Relaxed crystal structures

HfTe3 (P21/m), relaxed in rev-vdW-DF2:
{"group": "P2_1/m", "cell": {"a": 5.929, "b": 3.882, "c": 10.103, "beta": 98.1}, "sites": [["Hf", "2e", 0.2099, 0.25, 0.3313], ["Te", "2e", 0.0748, 0.25, 0.8322], ["Te", "2e", 0.59, 0.25, 0.8377], ["Te", "2e", 0.7361, 0.25, 0.4461]]}

Bi3Sb (R3m), relaxed in rev-vdW-DF2:
{"group": "R3m", "cell": {"a": 4.511, "c": 23.7}, "sites": [["Bi", "3a", 0, 0, 0], ["Bi", "3a", 0, 0, 0.2318], ["Bi", "3a", 0, 0, 0.4953], ["Sb", "3a", 0, 0, 0.7325]]}

PtTe (R-3m), relaxed in rev-vdW-DF2:
{"group": "R-3m", "cell": {"a": 3.991, "c": 20.134}, "sites": [["Pt", "6c", 0, 0, 0.1302], ["Te", "6c", 0, 0, 0.4015]]}

Zr3Te2 (I4/mmm), relaxed in rev-vdW-DF2:
{"group": "I4/mmm", "cell": {"a": 3.745, "c": 17.916}, "sites": [["Zr", "2a", 0, 0, 0], ["Zr", "4e", 0, 0, 0.4013], ["Te", "4e", 0, 0, 0.1695]]}

Pt3Te4 (R-3m), relaxed in rev-vdW-DF2:
{"group": "R-3m", "cell": {"a": 4.023, "c": 35.774}, "sites": [["Pt", "3a", 0, 0, 0], ["Pt", "6c", 0, 0, 0.1464], ["Te", "6c", 0, 0, 0.2944], ["Te", "6c", 0, 0, 0.4452]]}

PtTe2 (P-3m1), relaxed in rev-vdW-DF2:
{"group": "P-3m1", "cell": {"a": 4.072, "c": 5.243}, "sites": [["Pt", "1a", 0, 0, 0], ["Te", "2d", "1/3", "2/3", 0.2612]]}
